Relaxed surfaces of GaZr4N3 (P63/mmc)

Miller indices refer to the conventional cell with roughly a = 3.3 Å, c = 24.7 Å. A slab's termination, or an adsorbate's site, needn't be the most stable one. Unless it was free, the lattice is the bulk crystal's, which may come from another functional.

A (0001) slab (2 Ga, 6 N and 8 Zr atoms), relaxed in r2SCAN with the first 11 atoms held:
16
Lattice="3.2487 0 0 -1.6244 2.8135 0 0 0 37.3893" pbc="T T F"
N 0 0 11.417
Zr 0 1.876 12.78
N 1.624 0.938 14.05
Zr 0 0 15.333
Ga 0 1.876 17.574
Zr 0 0 19.815
N 1.624 0.938 21.098
Zr 0 1.876 22.368
N 0 0 23.732
Zr 1.624 0.938 25.095
N 0 1.876 26.365
Zr 0 0 7.51
N 0 1.876 8.788
Zr 1.624 0.938 10.045
Zr 0 0 27.655
Ga 1.624 0.938 29.879

A (0001) slab with N added as an adsorbate (6 Ga, 19 N and 24 Zr atoms), relaxed in r2SCAN with the first 39 atoms held:
49
Lattice="0 5.627 0 -4.8731 2.8135 0 0 0 37.3893" pbc="T T F"
Ga -1.624 0.938 6.26
Ga -3.249 3.751 6.26
Ga 0 3.751 6.26
Zr 0 0 8.484
Zr -1.624 2.813 8.484
Zr -3.249 5.627 8.484
N -3.249 1.876 9.774
N 0 1.876 9.774
N -1.624 4.689 9.774
Zr -1.624 0.938 11.044
Zr -3.249 3.751 11.044
Zr 0 3.751 11.044
N 0 0 12.408
N -1.624 2.813 12.408
N -3.249 5.627 12.408
Zr -3.249 1.876 13.771
Zr 0 1.876 13.771
Zr -1.624 4.689 13.771
N -1.624 0.938 15.041
N -3.249 3.751 15.041
N 0 3.751 15.041
Zr 0 0 16.324
Zr -1.624 2.813 16.324
Zr -3.249 5.627 16.324
Ga -3.249 1.876 18.565
Ga 0 1.876 18.565
Ga -1.624 4.689 18.565
Zr 0 0 20.806
Zr -1.624 2.813 20.806
Zr -3.249 5.627 20.806
N -1.624 0.938 22.089
N -3.249 3.751 22.089
N 0 3.751 22.089
Zr -3.249 1.876 23.359
Zr 0 1.876 23.359
Zr -1.624 4.689 23.359
N 0 0 24.723
N -1.624 2.813 24.723
N -3.249 5.627 24.723
Zr -1.624 0.938 26.047
Zr -3.249 3.751 26.081
Zr 0 3.751 26.081
N -3.228 1.863 27.372
N -0.021 1.863 27.372
N -1.624 4.713 27.372
Zr -0.091 0.053 28.697
Zr -1.624 2.708 28.697
Zr -3.157 5.68 28.697
N -1.624 0.938 29.757
